Relaxed structures from a DFT study of these cases:
- (cyclopentadienyl)tris(dimethylamido)hafnium adsorbed on a full inhibitor layer of ethanethiol (bound by EtSH → C2H5S* + ½ H2; 6.1 per nm²) on bare W(110)
- the reaction HfCp(NMe2)3 → C11H22HfN3* + H* (by C-H scission; HfCp(NMe2)3 = (cyclopentadienyl)tris(dimethylamido)hafnium) at a full inhibitor layer of ethanethiol (bound by EtSH → C2H5S* + ½ H2; 6.1 per nm²) on bare W(110)
- the reaction HfCp(NMe2)3 → Hf(C5H5)(NMe2)2* + NMe2* (HfCp(NMe2)3 = (cyclopentadienyl)tris(dimethylamido)hafnium) at a full inhibitor layer of ethanethiol (bound by EtSH → C2H5S* + ½ H2; 6.1 per nm²) on bare W(110)
- the reaction [C2H5S]* + HfCp(NMe2)3 → NMe2* + [C2H5S]Hf(C5H5)(NMe2)2 (HfCp(NMe2)3 = (cyclopentadienyl)tris(dimethylamido)hafnium) at a full inhibitor layer of ethanethiol (bound by EtSH → C2H5S* + ½ H2; 6.1 per nm²) on bare W(110)
- (cyclopentadienyl)tris(dimethylamido)hafnium adsorbed on a full inhibitor layer of ethanethiol (bound by EtSH → C2H5S* + ½ H2; 6.1 per nm²), less one molecule per cell, on bare W(110)
- the reaction HfCp(NMe2)3 → C11H22HfN3* + H* (by C-H scission; HfCp(NMe2)3 = (cyclopentadienyl)tris(dimethylamido)hafnium) at a full inhibitor layer of ethanethiol (bound by EtSH → C2H5S* + ½ H2; 6.1 per nm²), less one molecule per cell, on bare W(110)
- the reaction [C2H5S]* + HfCp(NMe2)3 → NMe2* + [C2H5S]Hf(C5H5)(NMe2)2 (HfCp(NMe2)3 = (cyclopentadienyl)tris(dimethylamido)hafnium) at a full inhibitor layer of ethanethiol (bound by EtSH → C2H5S* + ½ H2; 6.1 per nm²), less one molecule per cell, on bare W(110)
- the reaction HfCp(NMe2)3 → Hf(C5H5)(NMe2)2* + NMe2* (HfCp(NMe2)3 = (cyclopentadienyl)tris(dimethylamido)hafnium) at a full inhibitor layer of ethanethiol (bound by EtSH → C2H5S* + ½ H2; 6.1 per nm²), less one molecule per cell, on bare W(110)

They can include metastable forms and reference structures, such as a clean host or a free molecule. Learned potentials proposed many of the starting structures, and made any amorphous part.

A slab (C29H68HfN3S9W84, net moment 1 μB), relaxed in r2SCAN+rVV10 with the first 42 atoms held:
194
Lattice="12.9382 0 0 -5.9863 11.47 0 0 0 32.5" pbc="T T F"
W 3.862 0.273 6
W 11.586 0.819 6
W 6.373 1.365 6
W 1.159 1.912 6
W 8.883 2.458 6
W 3.669 3.004 6
W -1.545 3.55 6
W 6.179 4.096 6
W 0.965 4.643 6
W 8.69 5.189 6
W 3.476 5.735 6
W -1.738 6.281 6
W 5.986 6.827 6
W 0.772 7.374 6
W 8.497 7.92 6
W 3.283 8.466 6
W -1.931 9.012 6
W 5.793 9.558 6
W 0.579 10.104 6
W -4.635 10.651 6
W 3.09 11.197 6
W 0 0 8.235
W 7.724 0.546 8.235
W 2.51 1.092 8.235
W 10.235 1.639 8.235
W 5.021 2.185 8.235
W -0.193 2.731 8.235
W 7.531 3.277 8.235
W 2.317 3.823 8.235
W 10.042 4.37 8.235
W 4.828 4.916 8.235
W -0.386 5.462 8.235
W 7.338 6.008 8.235
W 2.124 6.554 8.235
W -3.09 7.101 8.235
W 4.635 7.647 8.235
W -0.579 8.193 8.235
W 7.145 8.739 8.235
W 1.931 9.285 8.235
W -3.283 9.832 8.235
W 4.441 10.378 8.235
W -0.772 10.924 8.235
W 3.855 0.256 10.463
W 11.595 0.813 10.459
W 6.377 1.377 10.477
W 1.155 1.91 10.479
W 8.889 2.459 10.46
W 3.656 2.989 10.481
W -1.549 3.552 10.462
W 6.168 4.098 10.461
W 0.968 4.638 10.461
W 8.688 5.187 10.49
W 3.471 5.741 10.465
W -1.738 6.286 10.472
W 5.987 6.832 10.47
W 0.771 7.368 10.469
W 8.487 7.924 10.474
W 3.29 8.457 10.467
W -1.936 8.996 10.479
W 5.789 9.568 10.469
W 0.575 10.1 10.466
W -4.62 10.663 10.487
W 3.081 11.192 10.461
W 7.743 0.549 12.621
W 10.221 1.618 12.631
W 5.025 2.155 12.611
W -0.206 2.728 12.646
W 2.321 3.832 12.622
W 10.046 4.366 12.618
W 4.84 4.909 12.641
W -0.386 5.449 12.649
W 7.337 6.002 12.626
W -0.57 8.191 12.628
W -0.75 10.919 12.642
W 7.536 3.28 12.75
W 2.132 6.512 12.684
W -3.092 7.088 12.743
W 4.638 7.61 12.684
W 7.155 8.738 12.662
W 1.905 9.273 12.66
W -3.274 9.828 12.674
W 4.471 10.395 12.673
W 6.929 11.452 12.677
W 2.535 1.075 12.799
H 3.58 9.076 13.656
S 1.391 2.544 14.496
S 9.275 2.915 14.508
S 5.767 3.563 14.494
S -1.347 6.791 14.491
S 0.944 10.582 14.48
S 7.984 7.431 14.563
S 3.527 6.674 14.728
S 5.819 10.652 14.739
S -2.825 11.08 14.73
H 6.088 6.307 15.592
H 10.481 0.94 15.742
H 2.671 4.195 15.75
H 9.651 5.015 15.674
H 2.387 8.583 15.699
H 12.202 1.312 15.844
H 4.289 2.154 15.787
H -1.903 3.92 15.799
H -1.11 8.776 15.848
H 7.818 0.92 15.855
C 9.952 3.99 15.896
H -4.664 9.961 15.864
C 11.458 0.525 15.984
C 5.233 2.641 16.036
H 0.266 4.858 15.975
C 7.07 6.586 15.977
C -0.854 7.731 16.038
C 3.26 8.01 16.01
H 4.137 8.661 15.972
H 2.776 10.897 15.99
C 1.766 11.31 16.004
H 1.292 0.246 16.108
C 1.907 3.477 16.052
H 0.233 7.631 16.099
C -4.056 10.831 16.108
H 5.989 1.869 16.177
H 7.634 5.678 16.199
H 2.346 2.716 16.701
C 0.711 4.149 16.678
H 6.427 8.431 16.886
H -0.052 3.42 16.967
H 4.5 4.444 16.974
H -2.66 7.221 17.101
H -0.062 11.248 17.142
C 9.438 3.498 17.232
C 5.136 3.59 17.212
C -1.577 7.149 17.235
C 6.981 7.53 17.158
C 0.98 10.929 17.239
H 8.347 3.532 17.274
H 9.741 2.466 17.417
H -1.324 6.097 17.376
H 2.181 6.752 17.405
C 3.075 7.381 17.375
H -2.664 9.788 17.391
H 0.98 9.845 17.383
C -3.311 10.667 17.417
C 5.509 11.403 17.38
H 6.118 3.974 17.496
H 7.971 7.833 17.508
H 4.753 10.621 17.495
H 3.302 0.07 17.629
H 1.013 4.693 17.578
H 3.932 6.758 17.645
H 6.481 10.957 17.6
H 9.828 4.12 18.045
H 6.463 7.045 17.992
H 11.298 0.703 18.134
H 4.708 3.077 18.078
H -1.311 7.687 18.15
H 2.974 8.155 18.143
H 1.406 11.403 18.129
H -4.01 10.542 18.25
H -0.954 10.199 19.01
H 3.276 10.184 19.322
H 9.437 1.39 19.645
H 1.105 8.586 19.59
H 5.331 1.157 19.7
C -0.798 9.688 19.948
C 8.506 1.214 20.169
H 7.81 2.024 20.335
C 0.292 8.834 20.256
H 5.344 2.772 20.402
C 3.254 10.445 20.388
H 3.891 1.762 20.546
C 4.992 1.742 20.563
H 4.249 10.813 20.662
N 2.236 11.448 20.669
H 3.066 9.532 20.959
C -1.648 9.741 21.076
H -2.558 10.316 21.157
C 0.121 8.37 21.577
Hf 0.499 10.894 21.708
N 5.513 1.199 21.802
H 0.791 7.714 22.112
C -1.073 8.94 22.09
C 5.106 1.985 22.945
H 5.478 3.017 22.874
H 4.01 2.04 23.028
H -1.479 8.788 23.078
H 8.095 1.014 23.229
N 1.18 10.617 23.601
H 5.491 1.546 23.866
C 8.054 0.234 23.996
H 3.096 11.348 24.158
H 0.464 8.792 24.345
C 1.113 9.615 24.637
H 7.714 0.706 24.929
H 2.108 9.2 24.86
H 0.726 10.036 25.576

A slab (C27H63HfN3S8W84), relaxed in r2SCAN+rVV10 with the first 42 atoms held:
186
Lattice="12.9382 0 0 -5.9863 11.47 0 0 0 32.5" pbc="T T F"
W 3.862 0.273 6
W 11.586 0.819 6
W 6.373 1.365 6
W 1.159 1.912 6
W 8.883 2.458 6
W 3.669 3.004 6
W -1.545 3.55 6
W 6.179 4.096 6
W 0.965 4.643 6
W 8.69 5.189 6
W 3.476 5.735 6
W -1.738 6.281 6
W 5.986 6.827 6
W 0.772 7.374 6
W 8.497 7.92 6
W 3.283 8.466 6
W -1.931 9.012 6
W 5.793 9.558 6
W 0.579 10.104 6
W -4.635 10.651 6
W 3.09 11.197 6
W 0 0 8.235
W 7.724 0.546 8.235
W 2.51 1.092 8.235
W 10.235 1.639 8.235
W 5.021 2.185 8.235
W -0.193 2.731 8.235
W 7.531 3.277 8.235
W 2.317 3.823 8.235
W 10.042 4.37 8.235
W 4.828 4.916 8.235
W -0.386 5.462 8.235
W 7.338 6.008 8.235
W 2.124 6.554 8.235
W -3.09 7.101 8.235
W 4.635 7.647 8.235
W -0.579 8.193 8.235
W 7.145 8.739 8.235
W 1.931 9.285 8.235
W -3.283 9.832 8.235
W 4.441 10.378 8.235
W -0.772 10.924 8.235
W 1.145 1.943 10.45
W 6.177 4.072 10.428
W 0.76 7.386 10.443
W 0.609 10.099 10.437
W 3.858 0.271 10.46
W 11.587 0.824 10.474
W 6.365 1.369 10.48
W 8.88 2.446 10.474
W 3.675 3.004 10.491
W -1.56 3.555 10.462
W 0.975 4.637 10.479
W 8.694 5.196 10.496
W 3.472 5.724 10.461
W -1.733 6.272 10.459
W 5.992 6.838 10.501
W 8.496 7.922 10.491
W 3.295 8.449 10.464
W -1.941 9.006 10.486
W 5.779 9.559 10.468
W -4.643 10.645 10.492
W 3.084 11.198 10.472
W 0.019 0.016 12.633
W 2.465 1.108 12.598
W 10.257 1.637 12.646
W 10.038 4.353 12.644
W 4.837 4.847 12.64
W -0.43 5.453 12.633
W 7.287 5.924 12.639
W 2.094 6.586 12.599
W -0.58 8.217 12.62
W 4.445 10.338 12.64
W -0.745 10.878 12.584
W 7.752 0.518 12.707
W 5.035 2.174 12.675
W -0.166 2.742 12.688
W 7.505 3.216 12.662
W 4.615 7.612 12.662
W 1.925 9.295 12.686
W -3.264 9.873 12.682
W 2.306 3.856 12.771
W -3.073 7.109 12.76
W 7.139 8.758 12.768
S 3.792 0.127 14.336
S 3.576 5.932 14.359
S 8.131 7.316 14.411
S 9.062 2.94 14.492
S -1.28 6.73 14.559
S 5.956 10.141 14.559
S 1.21 2.832 14.737
S 1.468 10.583 14.736
H 11.899 0.847 15.588
H 0.527 5.009 15.567
H 0.669 7.716 15.593
H 9.447 0.111 15.706
H 0.59 0.179 15.663
H -0.694 8.827 15.67
H 5.703 1.718 15.841
H 8.271 4.723 15.833
C -0.391 7.794 15.849
C 6.488 11.425 15.841
H 6.019 5.996 15.94
H -4.33 9.781 15.938
H 4.143 2.545 15.981
C 9.12 4.061 16.011
H 10.046 4.639 15.956
H -2.841 8.847 15.977
C 2.788 10.786 16.033
H -1.235 3.262 16.136
C 0.75 4.058 16.054
H 3.346 9.847 16.064
C 4.022 0.407 16.169
C 3.895 6.213 16.181
C 8.313 7.669 16.216
H 3.863 7.3 16.277
C 4.744 1.719 16.37
C -3.833 8.938 16.419
H 5.211 4.527 16.458
H -1.39 11.018 16.523
H 3.02 0.402 16.602
C 5.221 5.611 16.579
H 8.799 6.791 16.645
H 7.293 7.743 16.597
H 1.637 4.168 16.683
H 3.047 5.78 16.714
C -0.425 3.501 16.828
C 6.217 10.931 17.245
H 7.52 0.552 17.282
H 8.013 2.768 17.332
C 8.982 3.268 17.29
C -0.698 7.326 17.256
H 4.935 1.893 17.434
H 9.76 2.505 17.377
H -0.148 2.582 17.352
H -0.263 6.344 17.449
H -1.774 7.258 17.437
H 5.151 10.771 17.411
C 2.112 11.099 17.353
H -3.725 9.152 17.487
H 6.736 9.992 17.45
H -0.807 4.21 17.57
H 5.445 5.842 17.626
H 1.429 10.296 17.642
H 12.552 0.198 17.976
H -0.281 8.03 17.984
H 4.753 8.368 17.963
H 2.196 7.576 18.148
H 3.336 3.765 18.202
H 9.062 3.929 18.16
H 2.845 11.211 18.159
H 1.242 4.91 18.837
C 4.104 8.512 18.813
H 7.563 6.338 18.862
C 2.757 8.099 18.908
H 6.732 7.89 19.036
C 3.68 3.883 19.241
H 4.768 3.963 19.22
C 7.086 7.018 19.585
H 3.414 2.956 19.773
C 1.643 4.954 19.861
N 3.089 5.042 19.873
C 4.454 9.16 20.025
C 2.28 8.472 20.186
H 6.962 4.472 20.307
N 6.007 6.364 20.286
H 7.876 7.349 20.278
H 5.42 9.581 20.262
H 1.292 4.051 20.385
H 1.188 5.814 20.361
Hf 4.016 6.703 20.6
H 1.287 8.295 20.573
C 3.328 9.135 20.873
C 6.515 5.2 21.001
H 5.716 4.693 21.548
H 7.291 5.48 21.729
H 3.274 9.53 21.876
H 2.525 4.769 22.593
N 3.81 6.422 22.618
H 5.128 8.009 23.033
C 2.995 5.448 23.306
C 4.468 7.309 23.553
H 2.2 5.921 23.904
H 3.596 4.841 24.002
H 3.751 7.9 24.146
H 5.091 6.747 24.267

A slab (C27H63HfN3S8W84), relaxed in r2SCAN+rVV10 with the first 42 atoms held:
186
Lattice="12.9382 0 0 -5.9863 11.47 0 0 0 32.5" pbc="T T F"
W 3.862 0.273 6
W 11.586 0.819 6
W 6.373 1.365 6
W 1.159 1.912 6
W 8.883 2.458 6
W 3.669 3.004 6
W -1.545 3.55 6
W 6.179 4.096 6
W 0.965 4.643 6
W 8.69 5.189 6
W 3.476 5.735 6
W -1.738 6.281 6
W 5.986 6.827 6
W 0.772 7.374 6
W 8.497 7.92 6
W 3.283 8.466 6
W -1.931 9.012 6
W 5.793 9.558 6
W 0.579 10.104 6
W -4.635 10.651 6
W 3.09 11.197 6
W 0 0 8.235
W 7.724 0.546 8.235
W 2.51 1.092 8.235
W 10.235 1.639 8.235
W 5.021 2.185 8.235
W -0.193 2.731 8.235
W 7.531 3.277 8.235
W 2.317 3.823 8.235
W 10.042 4.37 8.235
W 4.828 4.916 8.235
W -0.386 5.462 8.235
W 7.338 6.008 8.235
W 2.124 6.554 8.235
W -3.09 7.101 8.235
W 4.635 7.647 8.235
W -0.579 8.193 8.235
W 7.145 8.739 8.235
W 1.931 9.285 8.235
W -3.283 9.832 8.235
W 4.441 10.378 8.235
W -0.772 10.924 8.235
W 6.172 4.086 10.441
W 3.862 0.271 10.474
W 11.593 0.822 10.459
W 6.37 1.37 10.481
W 1.153 1.924 10.461
W 8.876 2.45 10.474
W 3.674 3.002 10.48
W -1.557 3.545 10.464
W 0.971 4.637 10.475
W 8.695 5.196 10.496
W 3.471 5.725 10.476
W -1.727 6.27 10.455
W 5.989 6.834 10.494
W 0.773 7.381 10.464
W 8.488 7.909 10.479
W 3.283 8.453 10.465
W -1.934 9.001 10.478
W 5.777 9.565 10.453
W 0.593 10.107 10.464
W -4.64 10.644 10.474
W 3.082 11.2 10.475
W 0.044 0.02 12.634
W 2.483 1.048 12.638
W 10.259 1.641 12.645
W 10.043 4.35 12.635
W -0.411 5.455 12.625
W 7.29 5.93 12.641
W 4.621 7.638 12.63
W -0.578 8.237 12.635
W -3.282 9.832 12.602
W 4.451 10.35 12.627
W -0.798 10.879 12.64
W 7.742 0.527 12.69
W 5.043 2.223 12.651
W -0.173 2.725 12.701
W 7.51 3.234 12.683
W 2.288 3.833 12.689
W 4.796 4.875 12.681
W 2.115 6.581 12.657
W -3.065 7.075 12.748
W 7.114 8.747 12.731
W 1.921 9.303 12.708
S 4.139 0.751 14.423
S 8.149 7.366 14.392
S 9.139 2.853 14.469
S 3.728 6.131 14.48
S -1.267 6.759 14.536
S 6.006 10.246 14.54
S 1.174 2.974 14.746
S 1.491 10.62 14.749
H 3.652 11.431 15.477
H 1.1 5.237 15.633
H 4.746 8.073 15.591
H 11.734 0.85 15.722
H 10.185 4.706 15.692
H 0.638 7.637 15.689
H -0.659 8.827 15.695
H -4.27 9.965 15.689
H 0.48 0.334 15.776
H -2.782 9.026 15.755
C 12.39 0 15.926
C 4.465 7.077 15.942
C -0.426 7.777 15.886
H 4.15 2.568 15.962
C 9.592 3.848 16.016
H -0.368 4.319 16.019
C 0.722 4.278 15.992
C 2.848 10.899 15.984
C 4.556 1.559 16.051
H 5.647 1.606 16.073
H 7.677 4.83 16.056
H 5.37 6.508 16.174
C 8.372 7.879 16.153
C -3.762 9.156 16.218
H 3.208 9.909 16.271
H 7.358 8.002 16.537
H 10.22 3.175 16.604
C 8.324 4.256 16.729
H 8.86 7.04 16.652
H 7.947 1.193 16.841
H 2.557 7.629 16.773
H 2.879 0.718 17.114
H 7.758 3.386 17.068
C 3.475 7.121 17.08
C 8.293 0.209 17.166
C 3.966 0.776 17.203
H -1.62 11.23 17.228
H 2.404 3.807 17.26
C 1.317 3.889 17.33
C -0.845 7.319 17.265
H -3.616 9.46 17.259
C 6.177 10.847 17.285
H 3.211 6.117 17.421
H -0.581 6.273 17.436
H -1.92 7.427 17.419
H 5.158 10.464 17.381
H 6.867 10.023 17.47
H 8.556 4.871 17.605
H 1.464 11.164 17.634
H 0.935 2.922 17.668
H 4.575 3.917 17.839
H 9.067 0.357 17.926
H 3.887 7.661 17.939
H -0.34 7.925 18.024
H 12.321 0.122 18.072
H 1.088 4.636 18.098
H 4.205 1.263 18.153
H 5.982 4.886 18.267
H 6.633 6.909 18.314
C 5.288 4.14 18.647
H 5.857 3.212 18.827
H 1.555 6.963 19.215
C 6.666 7.165 19.361
H 5.596 9.11 19.413
H 2.622 9.217 19.383
H 2.96 3.289 19.588
N 4.616 4.59 19.847
C 6.117 8.328 19.943
C 1.902 6.773 20.241
C 3.738 3.534 20.326
H 7.728 5.428 20.271
H 2.058 5.695 20.338
C 7.244 6.386 20.394
C 2.879 8.931 20.417
H 4.302 2.607 20.518
N 3.118 7.512 20.539
H 3.751 9.509 20.722
Hf 4.772 6.362 20.886
H 1.087 7.056 20.924
H 2.035 9.245 21.049
H 3.247 3.824 21.257
C 6.349 8.272 21.336
C 7.051 7.073 21.616
H 6.036 9.006 22.065
H 5.84 4.249 22.597
H 7.369 6.739 22.592
N 4.327 5.701 22.76
C 5.142 4.652 23.337
H 2.77 7.003 23.261
H 4.525 3.813 23.692
C 3.384 6.227 23.72
H 2.716 5.437 24.097
H 5.731 5.009 24.197
H 3.888 6.662 24.597

A slab (C16H40S8W84), relaxed in r2SCAN+rVV10 with the first 42 atoms held:
148
Lattice="12.9382 0 0 -5.9863 11.47 0 0 0 25" pbc="T T F"
W 3.862 0.273 6
W 11.586 0.819 6
W 6.373 1.365 6
W 1.159 1.912 6
W 8.883 2.458 6
W 3.669 3.004 6
W -1.545 3.55 6
W 6.179 4.096 6
W 0.965 4.643 6
W 8.69 5.189 6
W 3.476 5.735 6
W -1.738 6.281 6
W 5.986 6.827 6
W 0.772 7.374 6
W 8.497 7.92 6
W 3.283 8.466 6
W -1.931 9.012 6
W 5.793 9.558 6
W 0.579 10.104 6
W -4.635 10.651 6
W 3.09 11.197 6
W 0 0 8.235
W 7.724 0.546 8.235
W 2.51 1.092 8.235
W 10.235 1.639 8.235
W 5.021 2.185 8.235
W -0.193 2.731 8.235
W 7.531 3.277 8.235
W 2.317 3.823 8.235
W 10.042 4.37 8.235
W 4.828 4.916 8.235
W -0.386 5.462 8.235
W 7.338 6.008 8.235
W 2.124 6.554 8.235
W -3.09 7.101 8.235
W 4.635 7.647 8.235
W -0.579 8.193 8.235
W 7.145 8.739 8.235
W 1.931 9.285 8.235
W -3.283 9.832 8.235
W 4.441 10.378 8.235
W -0.772 10.924 8.235
W 6.17 4.087 10.439
W 3.861 0.27 10.473
W 11.593 0.823 10.459
W 6.369 1.371 10.48
W 1.154 1.924 10.462
W 8.877 2.451 10.473
W 3.674 3.003 10.48
W -1.556 3.545 10.464
W 0.971 4.637 10.474
W 8.695 5.195 10.496
W 3.471 5.726 10.476
W -1.727 6.269 10.456
W 5.989 6.836 10.494
W 0.772 7.38 10.464
W 8.489 7.909 10.479
W 3.283 8.454 10.466
W -1.934 9.001 10.478
W 5.778 9.565 10.454
W 0.593 10.106 10.464
W -4.641 10.643 10.475
W 3.082 11.2 10.474
W 0.046 0.02 12.635
W 2.484 1.048 12.638
W 10.263 1.642 12.643
W 5.042 2.221 12.648
W 10.039 4.35 12.64
W -0.413 5.455 12.626
W 7.289 5.928 12.638
W 4.62 7.64 12.63
W -0.579 8.237 12.637
W -3.281 9.832 12.601
W 4.451 10.351 12.626
W -0.797 10.879 12.64
W 7.743 0.529 12.689
W -0.171 2.726 12.701
W 7.51 3.235 12.68
W 2.29 3.835 12.688
W 4.795 4.876 12.682
W 2.114 6.582 12.659
W -3.069 7.076 12.746
W 7.118 8.747 12.741
W 1.921 9.303 12.707
S 4.144 0.741 14.427
S 8.146 7.35 14.396
S 9.129 2.861 14.462
S 3.723 6.14 14.483
S -1.269 6.752 14.539
S 6.013 10.241 14.536
S 1.187 2.961 14.741
S 1.508 10.626 14.75
H 9.646 0.017 15.445
H 1.09 5.222 15.629
H 4.774 8.082 15.565
H 11.783 0.841 15.733
H 0.663 7.611 15.651
H -0.625 8.809 15.706
H -2.783 9.015 15.734
H 0.516 0.289 15.78
H 10.113 4.65 15.809
H -4.302 9.902 15.765
C 4.446 7.109 15.939
C -0.395 7.756 15.879
C 6.434 11.445 15.931
C 4.632 1.554 16.034
H 5.722 1.593 16.002
H 4.228 2.567 15.97
C 0.748 4.255 16.001
H 7.582 4.833 15.95
C 2.88 10.928 15.962
C 9.469 3.806 16.066
H -0.342 4.269 16.063
H 5.32 6.521 16.225
C 8.436 7.791 16.17
C -3.744 9.096 16.245
H 3.274 9.946 16.231
H 8.993 6.951 16.587
H 7.445 7.842 16.627
H 10.023 3.105 16.696
C 8.15 4.234 16.668
H 2.542 7.781 16.691
H 7.942 1.184 16.855
H 7.534 3.373 16.934
C 3.421 7.237 17.044
C 8.33 0.211 17.162
H 3.006 0.724 17.184
C 4.097 0.768 17.21
H 2.481 3.846 17.225
H -1.501 11.217 17.202
C 1.392 3.883 17.322
C -0.776 7.285 17.265
H -3.559 9.375 17.286
C 6.195 10.822 17.289
H -0.577 6.22 17.391
H 3.094 6.258 17.399
H 5.163 10.484 17.397
H -1.832 7.46 17.475
H 6.85 9.966 17.458
H 8.313 4.827 17.573
H 1.531 11.134 17.648
H 1.057 2.9 17.661
H 9.118 0.38 17.902
H 3.838 7.788 17.892
H -0.192 7.83 18.014
H 12.382 0.085 18.076
H 1.147 4.613 18.1
H 4.398 1.24 18.15

A slab (C27H63HfN3S8W84), relaxed in r2SCAN+rVV10 with the first 42 atoms held:
186
Lattice="12.9382 0 0 -5.9863 11.47 0 0 0 32.5" pbc="T T F"
W 3.862 0.273 6
W 11.586 0.819 6
W 6.373 1.365 6
W 1.159 1.912 6
W 8.883 2.458 6
W 3.669 3.004 6
W -1.545 3.55 6
W 6.179 4.096 6
W 0.965 4.643 6
W 8.69 5.189 6
W 3.476 5.735 6
W -1.738 6.281 6
W 5.986 6.827 6
W 0.772 7.374 6
W 8.497 7.92 6
W 3.283 8.466 6
W -1.931 9.012 6
W 5.793 9.558 6
W 0.579 10.104 6
W -4.635 10.651 6
W 3.09 11.197 6
W 0 0 8.235
W 7.724 0.546 8.235
W 2.51 1.092 8.235
W 10.235 1.639 8.235
W 5.021 2.185 8.235
W -0.193 2.731 8.235
W 7.531 3.277 8.235
W 2.317 3.823 8.235
W 10.042 4.37 8.235
W 4.828 4.916 8.235
W -0.386 5.462 8.235
W 7.338 6.008 8.235
W 2.124 6.554 8.235
W -3.09 7.101 8.235
W 4.635 7.647 8.235
W -0.579 8.193 8.235
W 7.145 8.739 8.235
W 1.931 9.285 8.235
W -3.283 9.832 8.235
W 4.441 10.378 8.235
W -0.772 10.924 8.235
W 3.867 0.261 10.47
W 11.586 0.818 10.456
W 6.367 1.37 10.474
W 1.158 1.916 10.469
W 8.875 2.451 10.479
W 3.666 2.992 10.491
W -1.553 3.551 10.465
W 6.179 4.089 10.457
W 0.969 4.636 10.47
W 8.694 5.19 10.469
W 3.475 5.731 10.476
W -1.721 6.282 10.461
W 5.991 6.834 10.478
W 0.771 7.374 10.471
W 8.501 7.916 10.462
W 3.285 8.458 10.463
W -1.928 9.017 10.469
W 5.793 9.564 10.468
W 0.591 10.1 10.473
W -4.633 10.654 10.489
W 3.076 11.198 10.466
W 12.924 0.016 12.624
W 5.036 2.203 12.634
W -0.207 2.729 12.647
W 2.317 3.817 12.64
W 10.053 4.383 12.621
W 7.325 6.013 12.613
W 2.145 6.54 12.649
W -3.099 7.114 12.64
W 4.63 7.66 12.613
W -3.289 9.825 12.615
W 4.426 10.37 12.641
W 7.699 0.538 12.69
W 10.215 1.637 12.65
W 7.53 3.283 12.687
W 4.841 4.916 12.701
W -0.404 5.472 12.686
W -0.58 8.184 12.67
W 7.134 8.756 12.74
W 1.916 9.298 12.682
W -0.789 10.931 12.662
W 2.503 1.087 12.75
H 5.804 3.474 13.793
S 1.393 2.46 14.509
S 9.343 2.923 14.531
S 3.769 6.291 14.51
S 8.258 7.273 14.501
S 6.025 10.191 14.524
S -2.356 11.134 14.563
S -0.799 6.801 14.733
S 1.401 10.617 14.715
H 5.843 1.478 15.572
H -1.55 3.353 15.647
H 2.534 4.35 15.6
H 1.122 7.984 15.612
H -2.465 8.915 15.552
H -4.044 9.718 15.604
H 3.647 10.808 15.641
H 8.209 5.223 15.732
H 5.371 7.651 15.743
H 3.77 8.385 15.67
H 0.621 0.133 15.783
H 10.343 4.764 15.819
C -2.979 9.843 15.805
H 11.883 0.697 15.899
C 10.381 3.677 15.913
H 1.233 6.244 15.911
C 4.306 7.459 15.885
C 2.072 3.436 15.975
H 6.886 3.534 16.032
C 7.941 6.237 16.024
C 0.571 7.108 15.956
C 2.653 11.024 16.036
C 6.544 11.29 15.971
H 8.557 0.632 16.196
H 5.234 4.142 16.157
H 6.865 6.277 16.196
H 2.854 2.783 16.374
H 0.178 4.32 16.47
C 5.595 1.433 16.633
C 6.069 3.727 16.733
H -3.132 6.824 16.938
C 0.953 3.721 16.951
H 5.296 0.487 17.063
H 2.368 9.159 17.1
C 8.748 6.745 17.2
C -2.724 10.278 17.23
H 0.489 2.798 17.313
C 9.948 3.186 17.275
C 3.986 6.898 17.255
C -0.025 7.306 17.336
H -0.695 8.17 17.348
H 7.027 9.643 17.284
C 2.327 10.232 17.289
C 6.393 10.534 17.275
H 10.048 2.1 17.353
N 5.669 2.492 17.402
H 4.515 5.962 17.445
H 2.917 6.702 17.361
H 5.36 10.208 17.425
H -3.107 11.284 17.414
H 8.904 3.444 17.477
H 6.388 4.468 17.467
H 8.403 7.731 17.518
H -1.658 10.27 17.469
H -0.603 6.432 17.648
H 1.316 10.46 17.64
H 1.32 4.288 17.815
H -3.219 9.593 17.926
H 4.274 7.616 18.031
H 10.567 3.639 18.058
H 8.658 6.064 18.054
H 0.758 7.479 18.083
H 3.027 10.458 18.1
H 6.681 11.163 18.124
H 8.12 1.091 18.524
H 2.306 1.468 18.473
H 3.131 3.009 18.672
C 2.773 2.125 19.218
H 5.888 6.36 19.407
C 7.717 1.334 19.494
Hf 5.525 2.541 19.561
H 7.101 5.102 19.623
N 3.864 1.462 19.915
H 1.989 2.465 19.909
H 8.553 3.361 19.865
H -3.104 11.073 19.949
N 5.12 4.488 20.023
C 6.165 5.495 20.026
H 3.513 5.86 19.955
H 0.508 11.016 19.993
C 7.931 2.544 20.199
C 6.86 0.524 20.27
C 3.404 0.293 20.625
C 3.898 5.041 20.578
H 3.12 4.283 20.659
H 6.368 5.867 21.042
H -1.748 11.227 21.075
H 2.697 0.562 21.423
C 7.203 2.485 21.41
C 6.533 1.24 21.452
H 4.071 5.449 21.584
H 5.888 0.899 22.247
H 7.152 3.261 22.159
